Relaxed structures: amorphous Si75Ba25 oxynitride with 21% N

A learned potential made each cell by melting and quenching, and DFT then relaxed it at 0 K.

A cell of the glass, with its volume free (Ba9N12O47Si28), relaxed in r2SCAN+rVV10:
96
Lattice="11.2845 0 0 0 11.2845 0 0 0 11.2845" pbc="T T T"
N 3.992 0.04 0.103
Ba 9.129 9.08 0.109
O 1.138 8.529 0.341
Ba 4.815 8.489 0.715
O 10.067 1.921 0.819
Si 10.117 5.271 1.406
N 2.358 6.293 1.426
N 10.689 6.821 1.389
O 5.664 1.571 1.539
Si 0.95 7.339 1.588
O 7.251 8.167 1.631
Si 4.387 0.516 1.662
O 1.251 1.922 1.825
O 11.197 4.102 1.813
Si 11.053 2.509 1.935
N 6.641 3.911 2.212
O 3.155 3.842 2.364
O 4.997 10.419 2.413
O 7.971 1.512 2.706
Si 6.529 2.325 2.671
O 9.065 5.049 2.659
Si 2.878 5.365 2.82
N 3.412 1.079 2.885
Si 2.471 2.427 2.883
O 1.232 8.036 3.099
Si 7.547 4.802 3.232
Si 7.081 7.864 3.193
O 10.469 1.889 3.352
O 4.271 6.014 3.385
O 7.142 6.316 3.634
Si 9.069 1.258 3.842
N 5.558 8.323 3.865
Ba 1.304 11.077 3.89
Si 5.22 10.021 3.992
N 1.7 5.49 4.092
O 8.292 8.576 4.09
O 9.333 10.94 4.12
O 6.08 2.216 4.281
N 1.756 2.605 4.405
O 6.689 10.695 4.362
Si 1.588 7.179 4.532
Si 4.655 7.037 4.627
O 7.715 4.173 4.793
Si 8.106 10.046 4.766
N 3.118 7.758 5.093
N 4.029 10.428 5.103
Si 1.73 4.065 5.192
O 8.573 1.817 5.277
Ba 9.772 6.032 5.265
Si 7.196 2.721 5.417
O 0.564 7.318 5.731
O 5.236 6.451 5.995
Si 3.29 9.231 5.961
Ba 4.067 1.856 6.119
O 3.024 4.204 6.143
O 0.401 4.222 6.316
O 1.752 9.699 6.365
O 8.094 9.995 6.393
O 6.555 2.511 6.845
O 8.765 7.491 7.002
O 10.5 9.56 6.956
O 3.949 8.832 7.438
Si 9.019 9.015 7.392
Ba 2.877 6.186 7.497
Si 0.674 9.569 7.582
Si 0.262 3.638 7.847
O 0.061 2.029 7.912
Ba 6.581 6.932 8.102
O 0.981 10.896 8.413
O 1.695 3.92 8.593
O 10.317 4.372 8.635
Ba 7.004 0.284 8.665
O 0.792 8.391 8.738
O 3.912 11.17 8.705
O 8.582 9.352 8.891
Si 4.183 9.57 8.891
Si 0.517 0.978 9.102
O 7.749 5.021 9.307
O 5.632 9.193 9.424
N 4.128 2.463 9.546
Si 2.559 3.074 9.753
Si 9.083 4.281 9.75
O 10.456 0.612 9.924
O 3.061 8.89 9.883
Si 3.534 0.904 10.045
N 1.833 1.528 9.971
O 8.727 2.661 9.953
O 1.862 6.542 10.092
Si 1.645 8.151 10.113
O 4.354 6.012 10.74
Si 9.3 1.368 10.808
O 8.152 0.292 10.993
Ba 5.91 3.851 10.973
O 2.458 4.14 10.986
O 9.518 4.827 11.226
Si 2.831 5.7 11.157

A cell of the glass, with its volume free (Ba10N14O49Si30), relaxed in r2SCAN+rVV10:
103
Lattice="11.6105 0 0 0 11.6105 0 0 0 11.6105" pbc="T T T"
Si 6.795 0.354 0.345
O 1.047 5.204 0.334
N 3.41 10.248 0.445
O 5.223 0.61 0.488
Si 2.488 5.977 0.572
O 0.579 10.411 0.578
O 7.019 10.337 0.72
Si 11.576 0.236 1.104
O 2.826 1.229 1.079
Si 5.082 4.604 1.09
Si 3.906 0.019 1.258
O 9.964 0.103 1.361
O 3.511 4.936 1.365
Si 8.952 5.09 1.432
O 7.744 3.964 1.484
N 10.321 4.204 1.45
Si 0.308 4.376 1.622
O 5.851 5.972 1.633
O 8.971 8.726 1.587
N 7.533 1.288 1.661
O 1.164 3.046 1.733
O 2.169 7.143 1.707
O 5.407 3.28 1.981
Si 7.621 9.544 2
N 11.137 7.508 2.241
Si 1.951 1.8 2.336
Si 6.959 2.799 2.298
O 6.568 8.329 2.342
Si 8.811 0.463 2.509
O 0.73 0.637 2.481
N 8.488 6.312 2.583
Si 6.82 6.728 2.734
Si 9.588 7.668 2.749
Si 0.927 6.858 2.772
O 0.884 5.223 2.92
O 4.132 11.456 2.886
N 8.146 10.628 3.19
O 9.497 1.413 3.604
N 2.808 2.104 3.722
O 7.068 2.906 3.911
Si 3.793 0.806 4.224
Ba 3.494 4.654 4.234
O 6.211 6.456 4.183
O 1.38 7.242 4.301
N 9.258 8.308 4.343
Si 8.772 9.974 4.706
O 5.296 1.2 4.806
Si 9.553 0.973 5.21
Si 6.633 2.012 5.223
Ba 1.114 9.947 5.244
O 10.642 6.191 5.322
N 9.986 10.941 5.326
O 2.996 0.053 5.419
O 7.904 1.091 5.633
Si 0.677 6.44 5.628
Si 9.367 7.154 5.602
Si 6.143 6.648 5.847
O 7.541 9.828 5.751
O 1.43 5.068 5.94
O 10.385 1.926 6.141
Ba 1.153 2.475 6.105
N 5.127 5.415 6.343
N 5.479 8.115 6.346
N 7.892 6.656 6.364
O 6.314 2.91 6.531
O 3.687 3.112 6.642
N 0.877 7.623 6.775
Si 6.394 9.402 6.849
Si 5.051 3.891 7.009
O 9.8 7.926 7.151
O 5.823 10.711 7.557
O 2.475 9.863 7.711
Si 8.253 7.475 7.835
Ba 3.912 0.599 7.86
Ba 3.587 7.235 7.874
Si 11.37 7.939 7.924
O 7.464 8.842 8.117
Ba 8.52 11.55 8.112
O 11.51 9.52 8.436
O 5.14 3.938 8.659
Si 1.439 9.94 8.905
O 1.102 2.245 9
O 8.631 6.794 9.219
O 11.331 7.002 9.193
Ba 0.958 4.753 9.267
O 10.562 0.661 9.382
O 5.678 6.479 9.505
O 7.49 4.48 9.716
O 10.087 4.477 9.701
Si 5.898 4.914 9.716
Si 0.449 1.035 9.831
N 1.592 11.348 9.866
Si 8.824 5.376 10.008
O 1.781 8.964 10.25
O 7.434 0.647 10.538
O 3.084 6.482 10.816
Ba 9.32 2.373 11.044
O 5.364 4.371 11.164
Si 1.981 10.316 11.25
Ba 10.809 8.21 11.313
Ba 5.052 8.19 11.406
O 0.187 1.31 11.502
O 8.771 5.888 11.578

A cell of the glass, with its volume free (Ba10N12O48Si28), relaxed in r2SCAN+rVV10:
98
Lattice="11.3982 0 0 0 11.3982 0 0 0 11.3982" pbc="T T T"
N 0.674 5.048 0.048
Ba 3.838 10.149 0.105
O 5.533 0.486 0.46
O 7.789 1.88 0.559
Si 0.14 3.706 0.854
Si 6.392 8.265 0.925
O 7.765 7.351 1.036
Si 4.843 5.675 1.096
O 5.053 7.318 1.053
Si 9.145 8.25 1.185
Si 6.652 1.163 1.416
O 10.008 3.974 1.468
Ba 1.471 7.311 1.647
O 3.371 5.44 1.677
O 10.358 7.511 2.019
O 5.696 2.387 2.124
O 1.034 3.347 2.213
O 5.869 5.055 2.298
O 6.196 9.172 2.282
O 2.647 9.959 2.362
O 7.205 0.154 2.567
N 8.84 9.279 2.622
O 1.08 0.767 2.696
Si 6.318 3.631 2.946
O 7.901 3.493 2.961
Si 9.526 3.615 3.016
O 0.129 9.658 2.965
Si 7.353 10.029 3.177
Si 1.429 10.63 3.212
Si 0.511 2.162 3.266
O 10.284 2.184 3.298
Si 10.305 8.632 3.344
Ba 2.997 4.822 4.039
O 9.896 4.701 4.085
Ba 4.103 9.207 4.329
O 5.663 3.558 4.447
O 2.053 7.343 4.556
N 1.138 2.753 4.758
N 10.567 7.798 4.756
N 6.869 9.874 4.773
N 1.926 10.763 4.79
O 6.326 1.046 5.344
Si 0.629 7.212 5.338
O 3.838 2.03 5.436
Si 5.444 2.349 5.562
O 0.562 5.543 5.551
Si 2.282 2.19 5.921
Si 0.532 3.959 5.988
Si 6.544 10.932 6.027
Ba 9.129 5.781 6.072
Si 1.393 10.827 6.318
O 4.9 10.593 6.526
N 2.173 3.752 6.691
O 11.27 10.274 6.668
O 5.881 3.039 6.935
N 10.62 3.604 6.891
O 0.616 7.776 6.95
N 1.625 1.027 6.988
O 2.477 9.977 7.302
O 7.296 10.864 7.435
Si 11.025 8.962 7.588
Si 3.944 10.539 7.841
O 9.573 8.307 8.05
O 8.335 3.07 8.168
Si 9.983 3.091 8.309
Si 6.706 3.221 8.32
Si 2.45 4.06 8.312
Ba 6.655 8.407 8.495
O 3.668 0.585 8.623
Si 2.127 1.16 8.6
O 6.485 4.823 8.643
O 3.946 4.38 8.769
O 1.405 5.182 8.817
O 4.742 6.83 8.955
Ba 2.344 7.775 9.039
O 4.374 9.527 8.974
O 10.408 1.691 9.069
O 2.164 2.691 9.142
O 0.164 9.376 9.057
Si 5.117 5.362 9.419
O 6.207 2.317 9.512
O 10.294 4.224 9.493
O 11.027 6.721 9.521
O 8.309 6.631 9.587
Si 9.602 7.524 9.611
O 1.317 0.493 9.811
Si 0.139 5.22 9.902
Ba 7.861 0.183 9.987
Si 11.233 1.065 10.392
Si 11.171 9.653 10.692
N 5.276 4.981 11.047
N 9.761 8.571 10.981
O 6.408 9.149 11.005
N 10.483 11.136 10.981
Ba 4.175 2.55 11.069
Ba 7.993 4.436 11.158
O 1.183 9.064 11.273
O 0.137 2.319 11.385

A cell of the glass, with its volume free (Ba9N12O47Si28), relaxed in r2SCAN+rVV10:
96
Lattice="11.164 0 0 0 11.164 0 0 0 11.164" pbc="T T T"
O 7.105 3.85 0.03
O 6.253 10.225 0.1
O 7.617 1.4 0.227
Ba 2.784 4.268 0.159
O 10.941 9.962 0.319
Si 6.375 2.401 0.377
Si 3.509 8.279 0.503
O 3.549 0.633 0.715
N 8.765 8.532 0.756
Si 1.111 9.266 0.899
O 5.042 5.064 0.959
Si 7.659 7.339 1.007
O 3.009 6.875 1.215
Si 5.868 9.628 1.569
O 0.631 7.896 1.706
N 4.199 9.377 1.689
O 5.713 2.206 1.819
O 7.969 5.984 1.816
O 6.466 8.15 1.868
O 1.703 10.364 2.033
Si 3.29 10.8 1.954
Si 1.745 6.819 2.283
N 1.235 5.222 2.463
Ba 9.77 4.478 2.737
O 6.375 10.784 2.656
O 8.927 2.013 2.926
Ba 9.525 10.457 2.933
O 2.448 2.868 3.035
Si 5.655 1.123 3.091
N 3.989 0.583 3.248
Ba 5.91 4.864 3.378
O 2.35 7.477 3.616
Si 1.847 4.267 3.704
Si 2.888 1.628 4.02
N 6.382 2.02 4.278
Si 8.087 1.976 4.304
O 1.581 0.717 4.351
O 3.156 4.838 4.505
O 8.679 8.541 4.479
O 0.645 3.735 4.725
O 0.065 7.59 4.867
O 8.462 3.559 4.969
O 9.12 6.024 5.139
O 5.058 6.591 5.098
Si 1.694 7.782 5.074
Si 9.661 7.599 5.305
Ba 6.196 9.005 5.307
O 2.026 9.376 5.263
N 8.467 0.728 5.358
O 10.885 10.541 5.421
N 3.519 2.149 5.499
Si 1.326 10.796 5.54
Si 3.707 5.923 5.686
Si 8.903 4.692 6.069
Si 9.845 0.451 6.223
N 2.471 6.892 6.237
Si 0.29 3.209 6.288
N 10.878 1.707 6.638
O 4.93 10.984 6.569
Si 3.736 0.845 6.671
Si 3.272 3.257 6.814
O 10.355 4.365 6.787
O 2.239 0.148 6.857
N 4.182 4.699 6.937
O 9.588 7.945 6.909
Ba 6.639 2.244 7.078
O 1.687 3.483 7.124
O 7.825 4.76 7.238
O 9.449 10.612 7.527
O 3.948 2.067 7.816
Si 10.142 9.143 7.875
O 0.538 9.432 7.922
O 5.273 6.863 8.27
Ba 2.815 8.559 8.299
Si 4.379 5.453 8.479
O 6.318 9.052 8.96
O 6.95 0.428 9.079
Ba 0.452 0.749 9.058
O 8.972 2.208 9.222
Ba 9.053 4.852 9.322
O 3.039 5.758 9.269
O 9.687 8.582 9.355
O 5.426 4.647 9.476
O 4.406 10.999 9.515
Si 5.892 7.596 9.597
Si 5.946 10.467 9.694
Si 8.249 0.994 9.95
O 2.494 1.92 9.991
O 9.156 10.893 10.287
Si 3.827 1.155 10.383
O 5.153 2.145 10.491
N 6.926 6.635 10.603
O 4.642 7.954 10.556
Si 9.551 9.371 10.779
Si 6.073 5.128 10.926
N 2.232 9 10.89

A cell of the glass, with its volume free (Ba10N14O49Si30), relaxed in r2SCAN+rVV10:
103
Lattice="11.6004 0 0 0 11.6004 0 0 0 11.6004" pbc="T T T"
N 9.989 10.975 0.047
O 7.186 8.218 0.327
Si 10.687 0.981 0.363
O 3.27 11.344 0.383
Si 10.511 9.464 0.648
O 8.164 4.215 0.846
O 0.556 1.167 0.894
Si 7.976 2.622 0.868
O 10.184 5.72 0.884
O 4.768 7.819 1.063
N 9.428 1.813 1.246
O 5.402 0.742 1.309
O 9.391 8.605 1.42
O 2.374 7.061 1.518
Si 8.909 5.272 1.85
Si 7.942 8.006 1.79
O 11.563 9.724 1.924
O 7.063 2.359 2.21
Si 3.816 7.244 2.276
N 7.939 6.477 2.4
Ba 2.215 0.929 2.595
Si 6.36 0.917 2.639
Si 9.22 1.074 2.762
O 4.304 5.741 2.767
N 7.88 0.006 2.931
O 10.654 0.346 2.989
O 7.307 8.983 2.965
O 9.475 4.531 3.219
Si 11.134 10.456 3.35
O 3.66 8.252 3.496
Ba 1.005 7.534 3.583
Si 8.11 10.128 3.819
O 4.263 3.338 3.852
O 9.747 9.769 3.945
N 5.42 0.847 4.017
O 9.205 2.081 4.044
O 0.019 3.322 4.107
Si 3.85 4.923 4.17
N 0.965 10.463 4.169
Si 10.003 3.47 4.357
N 2.183 5.005 4.413
Si 5.175 2.32 4.789
Ba 7.265 5.502 4.847
Si 1.25 3.811 5.079
Ba 4.735 9.771 5.286
O 7.517 10.142 5.32
O 6.462 3.095 5.398
O 4.682 5.48 5.442
O 1.85 2.336 5.59
Si 1.361 10.154 5.742
N 9.582 3.818 5.929
O 2.066 8.714 5.931
O 4.317 1.932 6.163
Ba 7.916 1.253 6.341
Si 2.833 1.46 6.547
O 0.619 4.461 6.459
N 2.453 11.333 6.493
O 11.564 10.162 6.666
Si 10.711 4.213 7.077
Ba 2.499 6.476 7.053
Ba 7.875 8.955 7.624
O 7.808 6.24 7.685
O 4.956 7.478 7.728
O 10.395 5.661 7.752
O 5.93 10.407 7.906
Ba 5.818 4.383 8.016
Si 11.582 9.877 8.248
Si 2.494 11.331 8.245
N 2.815 1.393 8.282
O 10.927 3.13 8.294
O 6.744 2.024 8.526
O 0.276 8.291 8.517
Si 9.086 6.106 8.617
O 10.146 10.38 8.824
O 1.119 10.803 8.939
O 3.5 3.961 9.048
O 3.547 10.385 9.025
O 9.527 7.582 9.238
Si 4.61 7.394 9.276
Si 5.167 10.427 9.293
Si 2.95 2.537 9.54
O 8.165 0.061 9.55
O 3.02 7.273 9.581
Si 6.927 1.137 9.835
Si 11.391 2.687 9.788
Si 11.074 7.695 9.851
O 1.401 2.762 10.014
O 9.041 5.196 9.976
Si 9.71 11.442 10.024
O 5.225 8.912 10.143
N 10.586 1.282 10.214
O 11.509 6.146 10.232
N 5.58 0.122 10.3
N 5.467 6.416 10.37
O 3.823 2.068 10.893
O 10.951 3.72 10.973
Si 10.361 5.196 10.96
O 7.281 2.093 11.112
N 11.363 8.677 11.095
Ba 2.92 5.247 11.301
Si 5.782 7.68 11.399
Ba 2.291 9.184 11.359
Si 4.498 0.653 11.548

A cell of the glass, with its volume free (Ba9N12O47Si28), relaxed in r2SCAN+rVV10:
96
Lattice="11.2772 0 0 0 11.2772 0 0 0 11.2772" pbc="T T T"
O 3.802 2.757 0.106
Ba 7.041 3.295 0.053
Ba 4.585 10.962 0.304
O 2.37 5.543 0.433
O 4.038 7.562 0.435
N 1.081 7.886 0.541
Si 1.067 4.587 0.786
O 6.682 7.354 1.037
Si 0.531 0.417 1.067
O 2.162 0.889 1.139
Si 8.17 6.611 1.115
Ba 8.622 10.83 1.134
Si 2.913 2.335 1.355
O 11.195 5.516 1.426
O 6.38 1.342 1.547
N 10.749 1.653 1.456
Si 11.017 7.139 1.52
N 9.412 7.608 1.589
N 1.636 3.443 1.882
Si 1.144 9.062 1.852
O 2.683 9.568 1.872
N 0.063 10.307 1.898
O 7.954 5.192 1.972
Si 0.311 2.466 2.635
N 5.162 10.091 2.65
N 3.914 1.967 2.739
Ba 4.026 5.37 2.739
Si 5.678 1.891 2.882
O 0.469 7.868 2.876
O 6.292 3.464 3
Si 3.685 9.557 3.202
Si 7.237 4.793 3.384
O 7.783 10.299 3.464
O 1.278 1.557 3.64
O 10.598 3.341 3.563
O 3.413 8.107 3.822
Si 2.843 1.191 3.878
O 6.325 5.961 3.923
Si 6.22 10.529 3.894
O 3.006 10.856 4.146
O 6.013 0.96 4.178
Ba 9.727 8.99 4.293
O 8.368 4.389 4.491
Si 9.614 3.352 4.845
O 4.494 4.271 5.117
O 3.207 1.867 5.312
N 5.702 9.786 5.365
N 8.906 2.002 5.47
Ba 4.722 7.158 5.642
O 10.551 4.215 5.931
Si 3.518 3.344 5.963
O 2.078 4.193 5.998
O 8.086 10.497 6.357
Si 8.719 0.799 6.537
O 0.692 2.111 6.641
Si 0.655 3.746 6.612
Ba 6.68 3.759 6.636
Si 6.641 9.717 6.701
Ba 3.678 11.097 6.848
N 10.153 0.148 7.261
O 6.78 8.189 7.326
O 9.802 8.575 7.276
O 4.153 2.927 7.391
O 3.719 8.559 7.572
O 1.159 7.902 7.717
Si 0.103 1.163 7.798
O 7.712 1.343 7.784
O 5.425 5.852 7.852
O 6.05 10.62 8
Si 9.703 10.014 8.134
O 0.666 4.264 8.158
O 1.324 0.2 8.306
O 7.879 6.083 8.432
Si 6.476 6.942 8.383
Si 10.932 7.926 8.405
Si 2.536 8.229 8.539
Si 7.183 0.191 8.852
O 10.849 2.091 9.024
O 8.397 10.369 9.075
N 10.912 9.475 9.21
Si 10.98 3.675 9.346
N 10.517 6.618 9.26
O 9.437 4.186 9.406
Ba 3.505 4.392 9.375
Si 9.117 5.838 9.485
O 2.681 6.994 9.618
O 2.342 9.539 9.588
Si 0.962 10.417 9.552
O 5.995 7.588 9.813
O 6.683 0.792 10.214
O 0.582 0.102 10.737
O 0.595 3.938 10.66
O 8.355 5.906 10.924
O 5.339 5.32 11.198
Si 5.524 6.91 11.237
Si 2.488 7.134 11.25
